Relaxed point defects in SnMg10Cd4Te16 (Pma2)

Each is one defect in a periodic cell, named by the atoms that it adds and removes. Nearby atoms may have rearranged, and its site needn't be the most stable one. Unless it was free, the lattice is the bulk crystal's, which may come from another functional.

One interstitial Ag atom (AgCd8Mg20Sn2Te32), relaxed in r2SCAN+rVV10 with the lattice free:
63
Lattice="-9.1192 0 0 -18.2383 0.0011 -12.8708 -18.2383 -18.1954 0.0013" pbc="T T T"
Mg -29.608 -6.888 -12.85
Mg -34.167 -11.369 -12.843
Sn -20.488 -2.242 -12.844
Sn -34.167 -15.881 -12.674
Te -40.674 -15.877 -11.467
Te -36.779 -15.877 -11.467
Te -36.472 -11.386 -11.304
Te -31.862 -11.386 -11.304
Te -31.896 -6.828 -11.279
Te -27.319 -6.828 -11.279
Te -27.23 -2.265 -11.266
Te -22.866 -2.265 -11.266
Cd -36.47 -18.05 -9.715
Cd -31.864 -18.05 -9.715
Mg -36.466 -13.692 -9.727
Mg -31.869 -13.692 -9.727
Mg -31.885 -9.127 -9.688
Mg -27.33 -9.127 -9.688
Mg -27.334 -4.566 -9.659
Mg -22.762 -4.566 -9.659
Te -34.167 -18.165 -8.084
Te -34.167 -13.687 -8.138
Te -29.608 -13.644 -8.092
Te -29.608 -9.113 -8.084
Te -25.048 -9.125 -8.087
Te -25.048 -4.533 -8.061
Te -20.488 -4.54 -8.057
Te -29.608 -18.185 -8.025
Mg -29.608 -15.891 -6.458
Mg -29.608 -11.385 -6.46
Mg -25.048 -11.426 -6.499
Mg -25.048 -6.845 -6.484
Mg -20.488 -6.84 -6.486
Mg -15.929 -2.238 -6.468
Mg -34.167 -15.905 -6.449
Mg -20.488 -2.27 -6.439
Te -31.88 -15.903 -4.871
Te -27.336 -15.903 -4.871
Te -27.314 -11.372 -4.874
Te -22.782 -11.372 -4.874
Te -22.763 -6.869 -4.889
Te -18.214 -6.869 -4.889
Te -18.2 -2.228 -4.851
Te -13.658 -2.228 -4.851
Cd -18.113 -4.558 -3.278
Cd -13.745 -4.558 -3.278
Cd -31.789 -18.148 -3.164
Cd -27.426 -18.148 -3.164
Cd -22.597 -13.634 -3.176
Cd -18.38 -13.634 -3.176
Mg -22.769 -9.12 -3.243
Mg -18.208 -9.12 -3.243
Te -25.048 -18.099 -1.589
Te -25.048 -13.651 -1.617
Te -20.488 -9.119 -1.642
Te -15.929 -9.134 -1.639
Te -11.369 -4.595 -1.645
Te -6.81 -4.554 -1.564
Te -20.488 -18.001 -1.387
Te -20.488 -13.895 -1.426
Mg -20.488 -11.479 -0.11
Ag -6.81 -2.217 -0.11
Mg -15.929 -6.854 -0.037
